Relaxed structures from a DFT study of Hg at the Σ9 (221)[1-10] symmetric tilt grain boundary in fcc Al

They can include metastable forms and reference structures, such as a clean host or a free molecule. Learned potentials proposed many of the starting structures, and made any amorphous part.

A periodic cell (Al159Hg), relaxed in r2SCAN with the first 24 atoms held:
160
Lattice="5.6493 8.4739 0 -5.6493 8.4739 0 0 0 27.4656" pbc="T T T"
Al -1.412 5.202 0.599
Al 1.412 5.202 0.599
Al -1.412 13.676 0.599
Al 1.412 13.676 0.599
Al -2.824 7.484 1.236
Al 0 7.484 1.236
Al 2.824 7.484 1.236
Al 0 15.958 1.236
Al -4.237 9.915 1.793
Al -1.412 9.915 1.793
Al 1.412 9.915 1.793
Al 4.237 9.915 1.793
Al -2.824 5.678 25.673
Al 0 5.678 25.673
Al 2.824 5.678 25.673
Al 0 14.152 25.673
Al -1.412 3.247 26.23
Al 1.412 3.247 26.23
Al -1.412 11.721 26.23
Al 1.412 11.721 26.23
Al 0 0.965 26.867
Al -2.825 9.439 26.867
Al 0 9.439 26.867
Al 2.825 9.439 26.867
Al -0.004 3.746 2.506
Al -2.826 12.219 2.498
Al -0.001 12.223 2.506
Al 2.823 12.223 2.507
Al -1.414 6.11 3.244
Al 1.409 6.113 3.24
Al -1.412 14.585 3.239
Al 1.412 14.583 3.245
Al -0.002 0.019 3.836
Al -2.827 8.491 3.841
Al -0.002 8.495 3.834
Al 2.821 8.495 3.838
Al 1.41 2.348 4.514
Al -1.417 2.351 4.518
Al -1.417 10.823 4.515
Al 1.409 10.827 4.519
Al -2.829 4.695 5.201
Al -0.005 4.695 5.197
Al 2.82 4.686 5.17
Al -0.005 13.171 5.197
Al 1.404 7.082 5.849
Al 4.231 7.082 5.849
Al -4.244 7.076 5.86
Al -1.421 7.077 5.86
Al -0.001 0.959 6.506
Al -2.836 9.428 6.518
Al -0.018 9.435 6.503
Al 2.816 9.43 6.515
Al -1.424 3.299 7.201
Al 1.399 3.299 7.194
Al -1.421 11.772 7.193
Al 1.403 11.774 7.2
Al 2.814 5.627 7.781
Al -2.836 5.65 7.863
Al -0.015 5.649 7.855
Al -0.009 14.125 7.858
Al -4.246 8.033 8.52
Al -1.433 8.037 8.522
Al 1.366 8.061 8.482
Al 4.256 8.059 8.478
Al -0.02 1.895 9.194
Al -2.84 10.38 9.191
Al -0.009 10.369 9.196
Al 2.811 10.371 9.204
Al -1.435 4.234 9.883
Al 1.365 4.192 9.877
Al -1.399 12.671 9.876
Al 1.399 12.709 9.881
Hg 2.803 6.596 10.418
Al -2.843 6.622 10.483
Al -0.069 6.621 10.486
Al 0.031 15.09 10.486
Al -4.251 9.002 11.216
Al -1.433 8.999 11.216
Al 1.377 9.027 11.253
Al 4.238 9.033 11.258
Al -0.009 2.845 11.928
Al -2.843 11.313 11.921
Al -0.025 11.316 11.927
Al 2.809 11.318 11.923
Al -1.432 5.249 12.517
Al 1.397 13.722 12.514
Al 1.38 5.23 12.584
Al -1.42 13.704 12.576
Al -2.844 7.528 13.114
Al -0.018 7.53 13.118
Al -0.022 16.001 13.12
Al 2.803 7.533 13.151
Al -1.419 3.24 14.319
Al 1.407 3.209 14.339
Al -1.425 11.687 14.339
Al 1.402 11.715 14.319
Al -0.015 0.954 14.994
Al -2.834 9.417 14.997
Al -0.005 9.429 14.993
Al 2.815 9.442 15.006
Al -4.254 6.993 15.504
Al -1.425 6.994 15.503
Al 1.397 7.004 15.525
Al 4.222 7.004 15.526
Al -2.835 4.697 16.234
Al -0.006 4.697 16.232
Al 2.814 4.697 16.234
Al -0.014 13.171 16.233
Al -1.421 2.343 16.988
Al 1.402 2.336 16.991
Al -1.424 10.81 16.991
Al 1.4 10.818 16.988
Al -2.834 8.426 17.582
Al -0.011 8.43 17.582
Al 2.815 8.433 17.59
Al -0.009 16.904 17.582
Al -1.419 6.1 18.253
Al 1.404 6.098 18.257
Al -1.422 14.571 18.258
Al 1.402 14.573 18.253
Al -0.008 3.761 18.936
Al -2.835 12.234 18.936
Al -0.011 12.235 18.936
Al 2.815 12.236 18.935
Al -4.244 9.858 19.608
Al -1.422 9.859 19.607
Al 1.403 9.861 19.605
Al 4.23 9.859 19.605
Al -2.831 7.51 20.265
Al -0.005 7.511 20.265
Al 2.818 7.511 20.266
Al -0.007 15.985 20.265
Al -1.417 5.166 20.936
Al 1.407 5.165 20.937
Al -1.419 13.638 20.938
Al 1.406 13.64 20.937
Al -0.003 2.816 21.598
Al -2.828 11.29 21.597
Al -0.003 11.291 21.598
Al 2.821 11.291 21.597
Al -4.24 8.917 22.267
Al -1.413 8.918 22.267
Al 1.411 8.917 22.267
Al 4.235 8.917 22.268
Al -2.829 6.577 22.941
Al -0.003 6.577 22.941
Al 2.821 6.577 22.942
Al -0.004 15.051 22.941
Al -1.415 4.245 23.624
Al 1.41 4.243 23.624
Al -1.413 12.717 23.623
Al 1.411 12.718 23.623
Al -0.001 1.867 24.22
Al -2.824 10.341 24.219
Al 0.001 10.342 24.22
Al 2.824 10.342 24.221
Al -4.238 7.979 24.959
Al -1.413 7.98 24.958
Al 1.411 7.98 24.958
Al 4.236 7.979 24.959

A slab (Al159Hg), relaxed in r2SCAN with the first 24 atoms held:
160
Lattice="5.6493 8.4739 0 -5.6493 8.4739 0 0 0 38.99" pbc="T T F"
Al -2.827 5.669 17.709
Al -0.002 5.669 17.709
Al 2.822 5.669 17.709
Al -0.002 14.143 17.709
Al -1.415 3.232 18.261
Al 1.41 3.232 18.261
Al -1.415 11.706 18.261
Al 1.41 11.706 18.261
Al -0.002 0.945 18.905
Al -2.827 9.419 18.905
Al -0.002 9.419 18.905
Al 2.822 9.419 18.905
Al -1.415 5.182 20.089
Al 1.41 5.182 20.089
Al -1.415 13.656 20.089
Al 1.41 13.656 20.089
Al -2.827 7.469 20.733
Al -0.002 7.469 20.733
Al 2.822 7.469 20.733
Al -0.002 15.943 20.733
Al -4.239 9.906 21.285
Al -1.415 9.906 21.285
Al 1.41 9.906 21.285
Al 4.234 9.906 21.285
Hg 2.796 5.53 5.517
Al -1.458 3.178 6.346
Al 1.337 3.205 6.295
Al -1.386 11.682 6.3
Al 1.408 11.652 6.347
Al -0.027 0.881 6.943
Al -2.848 9.403 6.913
Al -0.021 9.354 6.945
Al 2.8 9.345 6.963
Al 1.368 7.035 7.519
Al 4.242 7.032 7.516
Al -4.244 7.069 7.57
Al -1.443 7.07 7.57
Al -2.843 4.75 8.192
Al -0.036 4.739 8.194
Al 0 13.215 8.197
Al 2.808 4.678 8.323
Al 1.375 2.349 8.949
Al -1.44 2.353 8.967
Al -1.418 10.823 8.95
Al 1.398 10.827 8.968
Al -2.843 8.487 9.595
Al -0.013 8.47 9.604
Al 2.808 8.451 9.588
Al 5.628 8.472 9.605
Al 1.389 6.124 10.249
Al -1.418 14.597 10.248
Al -1.429 6.12 10.254
Al 1.402 14.594 10.253
Al -0.018 3.771 10.917
Al -2.84 12.237 10.942
Al -0.01 12.245 10.918
Al 2.81 12.243 10.922
Al -4.253 9.885 11.615
Al -1.429 9.883 11.617
Al 1.4 9.875 11.629
Al 4.218 9.875 11.629
Al -2.837 7.527 12.265
Al -0.016 7.519 12.275
Al 2.812 7.515 12.271
Al -0.009 15.994 12.274
Al -1.425 5.169 12.947
Al 1.399 5.171 12.945
Al -1.424 13.644 12.943
Al 1.403 13.642 12.945
Al -0.007 2.832 13.623
Al -2.83 11.304 13.636
Al -0.008 11.305 13.624
Al 2.818 11.302 13.627
Al -4.242 8.923 14.278
Al -1.418 8.923 14.28
Al 1.405 8.922 14.28
Al 4.232 8.923 14.279
Al -2.83 6.583 14.956
Al -0.006 6.583 14.957
Al 2.819 6.584 14.951
Al -0.007 15.056 14.955
Al 1.407 4.248 15.65
Al -1.417 4.247 15.652
Al -1.418 12.721 15.65
Al 1.404 12.72 15.651
Al -0.005 1.864 16.247
Al -0.006 10.338 16.247
Al 2.819 10.335 16.247
Al -2.83 10.338 16.25
Al -4.242 7.969 16.984
Al -1.415 7.971 16.984
Al 1.41 7.97 16.985
Al 4.234 7.97 16.985
Al 0.002 3.733 22.003
Al -2.825 12.21 22.012
Al -0.002 12.21 22.009
Al 2.824 12.21 22.006
Al -1.415 6.099 22.746
Al 1.411 14.573 22.747
Al 1.412 6.104 22.75
Al -1.414 14.579 22.75
Al 0 0.01 23.346
Al -2.826 8.482 23.34
Al 0 8.485 23.346
Al 2.825 8.482 23.351
Al -1.411 2.344 24.038
Al 1.413 2.346 24.044
Al -1.413 10.818 24.04
Al 1.413 10.819 24.036
Al -2.82 4.682 24.711
Al 0.006 4.683 24.711
Al 2.828 4.689 24.727
Al 0.001 13.158 24.711
Al -4.238 7.069 25.361
Al -1.407 7.069 25.362
Al 1.417 7.067 25.379
Al 4.238 7.067 25.378
Al -2.826 9.405 26.047
Al 2.822 9.402 26.047
Al -0.002 0.93 26.055
Al 0.001 9.405 26.055
Al -1.408 3.27 26.717
Al 1.414 3.282 26.727
Al 1.407 11.746 26.717
Al -1.414 11.756 26.725
Al -2.825 5.64 27.34
Al 0.008 5.641 27.361
Al 2.824 5.658 27.406
Al -0.01 14.114 27.362
Al -4.239 8.005 28.07
Al -1.408 8.006 28.069
Al 1.416 8.013 28.094
Al 4.238 8.013 28.093
Al -2.825 10.348 28.728
Al 2.826 10.34 28.747
Al -0.004 1.871 28.765
Al 0.007 10.345 28.765
Al 1.414 12.697 29.35
Al -1.407 4.224 29.35
Al 1.421 4.241 29.392
Al -1.417 12.715 29.392
Al -2.825 6.572 29.981
Al -0.009 6.582 30.022
Al 0.007 15.057 30.021
Al 2.823 6.637 30.123
Al -4.225 8.962 30.786
Al -1.425 8.959 30.786
Al 1.413 8.934 30.895
Al 4.24 8.937 30.896
Al 0.021 2.82 31.414
Al -2.826 11.285 31.406
Al -0.022 11.292 31.413
Al 2.824 11.256 31.392
Al -1.429 5.077 31.972
Al 1.428 13.551 31.971
Al 1.419 5.171 32.06
Al -1.419 13.642 32.061
Al -2.823 7.363 32.606
Al -0.082 7.378 32.654
Al 0.084 15.854 32.654

A slab (Al159Hg), relaxed in r2SCAN with the first 24 atoms held:
160
Lattice="5.6493 8.4739 0 -5.6493 8.4739 0 0 0 38.99" pbc="T T F"
Al -2.827 5.669 17.709
Al -0.002 5.669 17.709
Al 2.822 5.669 17.709
Al -0.002 14.143 17.709
Al -1.415 3.232 18.261
Al 1.41 3.232 18.261
Al -1.415 11.706 18.261
Al 1.41 11.706 18.261
Al -0.002 0.945 18.905
Al -2.827 9.419 18.905
Al -0.002 9.419 18.905
Al 2.822 9.419 18.905
Al -1.415 5.182 20.089
Al 1.41 5.182 20.089
Al -1.415 13.656 20.089
Al 1.41 13.656 20.089
Al -2.827 7.469 20.733
Al -0.002 7.469 20.733
Al 2.822 7.469 20.733
Al -0.002 15.943 20.733
Al -4.239 9.906 21.285
Al -1.415 9.906 21.285
Al 1.41 9.906 21.285
Al 4.234 9.906 21.285
Al -1.431 3.166 6.329
Al 1.394 3.166 6.329
Al -1.43 11.64 6.329
Al 1.394 11.64 6.33
Al -0.019 0.864 6.953
Al -2.844 9.338 6.952
Al -0.019 9.338 6.952
Al 2.805 9.338 6.953
Al -4.252 7.047 7.58
Al -1.428 7.047 7.579
Al 1.397 7.047 7.579
Al 4.222 7.047 7.579
Al -2.838 4.737 8.174
Al -0.014 4.737 8.173
Al 2.811 4.736 8.173
Al -0.014 13.211 8.174
Al -1.429 2.358 8.957
Al 1.396 2.357 8.956
Al -1.429 10.831 8.956
Al 1.395 10.832 8.957
Al -2.837 8.476 9.611
Al -0.012 8.476 9.611
Al 2.813 8.476 9.611
Al 5.637 8.476 9.611
Al -1.422 6.116 10.247
Al 1.402 6.116 10.247
Al -1.422 14.59 10.247
Al 1.403 14.59 10.248
Al -0.01 3.774 10.909
Al -2.835 12.248 10.909
Al -0.011 12.248 10.909
Al 2.814 12.248 10.909
Al -4.25 9.884 11.627
Al -1.425 9.884 11.627
Al 1.399 9.884 11.627
Al 4.224 9.884 11.627
Al -2.833 7.517 12.273
Al -0.008 7.517 12.272
Al 2.816 7.517 12.272
Al -0.009 15.991 12.273
Al -1.42 5.166 12.944
Al 1.404 5.166 12.944
Al -1.42 13.64 12.943
Al 1.404 13.64 12.943
Al -0.004 2.833 13.628
Al -2.828 11.307 13.628
Al -0.004 11.307 13.628
Al 2.821 11.307 13.627
Al -4.24 8.924 14.278
Al -1.415 8.924 14.278
Al 1.41 8.923 14.278
Al 4.234 8.924 14.278
Al -2.828 6.584 14.953
Al -0.003 6.585 14.953
Al 2.822 6.584 14.953
Al -0.003 15.058 14.953
Al 1.409 4.25 15.649
Al -1.416 12.723 15.649
Al 1.408 12.723 15.649
Al -1.416 4.25 15.65
Al -0.004 1.865 16.247
Al -2.829 10.339 16.247
Al -0.004 10.339 16.247
Al 2.82 10.339 16.246
Al -4.239 7.97 16.985
Al -1.414 7.971 16.985
Al 1.411 7.97 16.985
Al 4.235 7.97 16.985
Al -0.001 3.732 22.006
Al -2.826 12.207 22.009
Al -0.002 12.209 22.01
Al 2.824 12.209 22.009
Al -1.416 6.102 22.747
Al 1.408 6.102 22.747
Al -1.417 14.576 22.748
Al 1.408 14.576 22.748
Al -0.004 0.011 23.345
Al -2.828 8.485 23.344
Al -0.003 8.486 23.346
Al 2.821 8.485 23.346
Al -1.414 2.347 24.041
Al 1.41 2.347 24.042
Al -1.415 10.821 24.041
Al 1.409 10.821 24.04
Al -2.825 4.686 24.716
Al -0.001 4.686 24.716
Al 2.822 4.687 24.718
Al -0.002 13.161 24.715
Al -4.24 7.069 25.367
Al -1.416 7.069 25.367
Al 1.409 7.068 25.368
Al 4.234 7.068 25.367
Al -2.832 9.401 26.05
Al 2.816 9.402 26.046
Al -0.006 0.929 26.051
Al -0.007 9.403 26.051
Al -1.419 3.278 26.721
Al 1.407 3.28 26.72
Al -1.42 11.753 26.719
Al 1.404 11.752 26.72
Al -2.836 5.647 27.368
Al -0.01 5.644 27.37
Al 2.813 5.648 27.374
Al -0.013 14.119 27.369
Al -4.247 8.008 28.09
Al -1.419 8.008 28.09
Al 1.403 8.008 28.079
Al 4.229 8.011 28.08
Al -0.01 1.876 28.747
Al -2.834 10.343 28.738
Al -0.007 10.35 28.748
Al 2.817 10.354 28.738
Al -1.42 4.238 29.381
Al 1.403 4.231 29.376
Al -1.422 12.706 29.379
Al 1.404 12.713 29.381
Al -2.838 6.59 30.04
Al -0.01 6.59 30.045
Al 2.811 6.597 30.043
Al -0.018 15.065 30.047
Al -4.253 8.963 30.821
Al -1.419 8.962 30.819
Al 1.405 8.963 30.816
Al 4.222 8.965 30.818
Al -0.015 2.801 31.41
Al -2.838 11.265 31.398
Al -0.01 11.274 31.409
Al 2.812 11.283 31.407
Al -1.425 5.096 32.04
Al 1.389 5.083 32.027
Al -1.418 13.555 32.029
Al 1.396 13.571 32.038
Al -2.838 7.393 32.665
Al -0.038 7.399 32.685
Al 0.011 15.874 32.687
Hg 2.812 7.434 32.998

A slab (Al160Hg), relaxed in r2SCAN with the first 24 atoms held:
161
Lattice="5.6493 8.4739 0 -5.6493 8.4739 0 0 0 38.99" pbc="T T F"
Al -2.827 5.669 17.709
Al -0.002 5.669 17.709
Al 2.822 5.669 17.709
Al -0.002 14.143 17.709
Al -1.415 3.232 18.261
Al 1.41 3.232 18.261
Al -1.415 11.706 18.261
Al 1.41 11.706 18.261
Al -0.002 0.945 18.905
Al -2.827 9.419 18.905
Al -0.002 9.419 18.905
Al 2.822 9.419 18.905
Al -1.415 5.182 20.089
Al 1.41 5.182 20.089
Al -1.415 13.656 20.089
Al 1.41 13.656 20.089
Al -2.827 7.469 20.733
Al -0.002 7.469 20.733
Al 2.822 7.469 20.733
Al -0.002 15.943 20.733
Al -4.239 9.906 21.285
Al -1.415 9.906 21.285
Al 1.41 9.906 21.285
Al 4.234 9.906 21.285
Al -1.429 3.164 6.328
Al 1.395 3.166 6.327
Al -1.43 11.639 6.328
Al 1.395 11.638 6.329
Al -0.017 0.862 6.947
Al -2.843 9.336 6.948
Al -0.019 9.337 6.949
Al 2.807 9.336 6.951
Al -4.251 7.045 7.576
Al -1.427 7.046 7.577
Al 1.398 7.046 7.577
Al 4.224 7.046 7.577
Al -2.837 4.734 8.174
Al -0.012 4.736 8.172
Al 2.812 4.736 8.172
Al -0.013 13.209 8.175
Al -1.427 2.355 8.955
Al 1.397 2.355 8.954
Al -1.428 10.829 8.954
Al 1.396 10.829 8.955
Al -2.835 8.475 9.607
Al -0.01 8.475 9.609
Al 2.814 8.474 9.61
Al 5.639 8.474 9.607
Al -1.421 6.114 10.247
Al 1.404 6.116 10.245
Al -1.421 14.589 10.246
Al 1.404 14.588 10.246
Al -0.008 3.773 10.908
Al -2.834 12.247 10.908
Al -0.009 12.247 10.908
Al 2.816 12.246 10.909
Al -4.248 9.882 11.625
Al -1.424 9.882 11.625
Al 1.4 9.884 11.626
Al 4.225 9.883 11.626
Al -2.832 7.515 12.271
Al -0.007 7.517 12.272
Al 2.818 7.517 12.272
Al -0.007 15.989 12.27
Al -1.419 5.165 12.944
Al 1.406 5.165 12.943
Al -1.419 13.639 12.942
Al 1.406 13.638 12.942
Al -0.002 2.832 13.627
Al -2.827 11.306 13.626
Al -0.002 11.306 13.628
Al 2.822 11.306 13.628
Al -4.238 8.923 14.277
Al -1.414 8.923 14.277
Al 1.411 8.924 14.278
Al 4.235 8.923 14.278
Al -2.827 6.583 14.953
Al -0.003 6.584 14.953
Al 2.822 6.585 14.953
Al -0.002 15.058 14.951
Al -1.416 4.25 15.65
Al 1.41 4.249 15.648
Al -1.415 12.723 15.649
Al 1.409 12.723 15.65
Al -0.003 1.865 16.246
Al -2.828 10.339 16.246
Al -0.003 10.338 16.246
Al 2.821 10.338 16.246
Al -4.238 7.97 16.985
Al -1.413 7.969 16.985
Al 1.411 7.971 16.984
Al 4.235 7.97 16.984
Al -0.002 3.733 22.009
Al -2.828 12.207 22.009
Al -0.004 12.206 22.009
Al 2.822 12.207 22.01
Al -1.418 6.1 22.748
Al 1.408 6.098 22.748
Al -1.417 14.574 22.748
Al 1.408 14.573 22.744
Al -0.006 0.011 23.343
Al -2.829 8.485 23.343
Al -0.006 8.484 23.343
Al 2.82 8.483 23.344
Al -1.418 2.344 24.037
Al 1.407 2.346 24.043
Al -1.417 10.819 24.038
Al 1.407 10.819 24.039
Al -2.83 4.683 24.715
Al -0.007 4.683 24.715
Al 2.822 4.683 24.716
Al -0.004 13.157 24.716
Al -4.241 7.065 25.358
Al -1.418 7.066 25.37
Al 1.408 7.064 25.367
Al 4.231 7.067 25.371
Al -0.012 0.931 26.05
Al -0.008 9.403 26.049
Al 2.813 9.404 26.048
Al -2.834 9.405 26.05
Al -1.427 3.28 26.719
Al 1.401 3.276 26.722
Al -1.42 11.755 26.72
Al 1.401 11.761 26.73
Al -2.839 5.643 27.378
Al -0.011 5.635 27.366
Al 2.807 5.636 27.366
Al -0.015 14.118 27.378
Al -4.25 7.997 28.052
Al -1.42 8.005 28.076
Al 1.4 8.003 28.073
Al 4.221 8.005 28.078
Al -0.021 1.884 28.743
Al -2.828 10.357 28.745
Al -0.008 10.354 28.742
Al 2.809 10.354 28.741
Al -1.423 4.229 29.389
Al 1.398 4.211 29.408
Al -1.432 12.705 29.39
Al 1.395 12.721 29.399
Al -2.828 6.583 30.043
Al -0.011 6.586 30.027
Al 2.798 6.585 30.029
Al -0.036 15.056 30.045
Al -4.25 8.913 30.667
Al -1.409 8.974 30.796
Al 1.395 8.983 30.803
Al 4.203 8.973 30.799
Al -0.006 11.303 31.424
Al 2.795 11.303 31.424
Al -0.043 2.795 31.474
Al -2.817 11.265 31.479
Al -1.431 5.113 32.049
Al 1.389 5.103 32.033
Al -1.438 13.587 32.053
Al 1.391 13.636 32.079
Al -0.003 7.411 32.648
Al -2.796 7.44 32.693
Al 2.781 7.41 32.651
Al -0.073 15.912 32.699
Hg -4.266 9.762 33.469

A slab (Al159Hg), relaxed in r2SCAN with the first 24 atoms held:
160
Lattice="5.6493 8.4739 0 -5.6493 8.4739 0 0 0 38.99" pbc="T T F"
Al -2.827 5.669 17.709
Al -0.002 5.669 17.709
Al 2.822 5.669 17.709
Al -0.002 14.143 17.709
Al -1.415 3.232 18.261
Al 1.41 3.232 18.261
Al -1.415 11.706 18.261
Al 1.41 11.706 18.261
Al -0.002 0.945 18.905
Al -2.827 9.419 18.905
Al -0.002 9.419 18.905
Al 2.822 9.419 18.905
Al -1.415 5.182 20.089
Al 1.41 5.182 20.089
Al -1.415 13.656 20.089
Al 1.41 13.656 20.089
Al -2.827 7.469 20.733
Al -0.002 7.469 20.733
Al 2.822 7.469 20.733
Al -0.002 15.943 20.733
Al -4.239 9.906 21.285
Al -1.415 9.906 21.285
Al 1.41 9.906 21.285
Al 4.234 9.906 21.285
Al -1.431 3.165 6.33
Al 1.394 3.165 6.33
Al -1.43 11.639 6.33
Al 1.394 11.638 6.33
Al -0.019 0.863 6.953
Al -2.844 9.337 6.952
Al -0.019 9.337 6.952
Al 2.805 9.337 6.953
Al -4.252 7.046 7.579
Al -1.428 7.046 7.578
Al 1.397 7.046 7.578
Al 4.222 7.046 7.58
Al -2.838 4.735 8.173
Al -0.014 4.735 8.175
Al 2.811 4.736 8.173
Al -0.014 13.21 8.174
Al -1.429 2.356 8.957
Al 1.396 2.356 8.956
Al -1.429 10.83 8.956
Al 1.396 10.83 8.956
Al -2.836 8.474 9.611
Al -0.011 8.475 9.61
Al 2.813 8.475 9.611
Al 5.637 8.475 9.611
Al -1.422 6.114 10.247
Al 1.403 6.114 10.247
Al -1.422 14.589 10.247
Al 1.403 14.588 10.248
Al -0.01 3.773 10.909
Al -2.834 12.247 10.908
Al -0.01 12.247 10.909
Al 2.815 12.247 10.909
Al -4.249 9.883 11.627
Al -1.424 9.883 11.627
Al 1.4 9.882 11.627
Al 4.225 9.883 11.627
Al -2.832 7.515 12.273
Al -0.008 7.515 12.272
Al 2.817 7.516 12.273
Al -0.008 15.99 12.273
Al -1.419 5.165 12.943
Al 1.405 5.165 12.943
Al -1.42 13.639 12.944
Al 1.405 13.639 12.943
Al -0.003 2.832 13.627
Al -2.827 11.306 13.628
Al -0.003 11.306 13.628
Al 2.822 11.306 13.628
Al -4.239 8.923 14.278
Al -1.414 8.922 14.278
Al 1.411 8.923 14.278
Al 4.236 8.923 14.278
Al -2.827 6.583 14.953
Al -0.002 6.583 14.953
Al 2.822 6.584 14.953
Al -0.002 15.058 14.953
Al -1.416 4.249 15.649
Al 1.409 4.248 15.65
Al -1.415 12.723 15.65
Al 1.409 12.722 15.65
Al -0.004 1.865 16.247
Al -2.828 10.338 16.247
Al -0.003 10.338 16.247
Al 2.821 10.339 16.247
Al -4.239 7.97 16.985
Al -1.414 7.97 16.985
Al 1.411 7.97 16.984
Al 4.236 7.97 16.985
Al -0.002 3.734 22.008
Al -2.828 12.207 22.006
Al -0.003 12.207 22.007
Al 2.821 12.208 22.007
Al -1.419 6.101 22.746
Al 1.408 6.102 22.749
Al -1.418 14.575 22.749
Al 1.405 14.576 22.747
Al -0.005 0.014 23.347
Al -2.831 8.486 23.344
Al -0.005 8.486 23.343
Al 2.818 8.487 23.347
Al -1.416 2.347 24.043
Al 1.408 2.347 24.042
Al -1.417 10.82 24.039
Al 1.407 10.823 24.039
Al -2.829 4.685 24.714
Al -0.005 4.686 24.715
Al 2.821 4.686 24.715
Al -0.004 13.158 24.716
Al -4.242 7.072 25.366
Al -1.42 7.069 25.363
Al 1.403 7.071 25.369
Al 4.229 7.074 25.362
Al -2.834 9.406 26.047
Al -0.012 9.405 26.048
Al -0.01 0.929 26.053
Al 2.811 9.404 26.055
Al -1.422 3.279 26.724
Al 1.399 3.279 26.723
Al -1.423 11.761 26.729
Al 1.403 11.755 26.721
Al -2.84 5.645 27.366
Al -0.014 5.644 27.363
Al 2.809 5.647 27.355
Al -0.014 14.124 27.359
Al -4.254 8.008 28.087
Al -1.426 8.008 28.075
Al 1.403 8.009 28.09
Al 4.227 8.018 28.083
Al -2.84 10.348 28.733
Al -0.008 10.349 28.733
Al -0.012 1.879 28.754
Al 2.813 10.355 28.753
Al -1.426 4.237 29.385
Al 1.407 4.24 29.385
Al -1.426 12.719 29.388
Al 1.39 12.713 29.386
Al -2.84 6.598 30.028
Al -0.023 6.598 30.027
Al 2.81 6.584 30.037
Al -0.027 15.057 30.037
Al -4.249 8.974 30.816
Al -1.43 8.967 30.8
Al 1.394 8.974 30.817
Al 4.222 8.961 30.839
Al -0.014 2.811 31.42
Al -2.842 11.272 31.396
Al -0.015 11.272 31.392
Al 2.806 11.288 31.419
Al -1.432 5.108 32.031
Al 1.377 5.115 32.029
Al 1.405 13.587 32.029
Al -2.84 7.416 32.66
Al -0.027 7.414 32.661
Al 2.795 7.39 32.656
Hg -1.429 13.337 32.739
Al -0.012 15.867 32.657
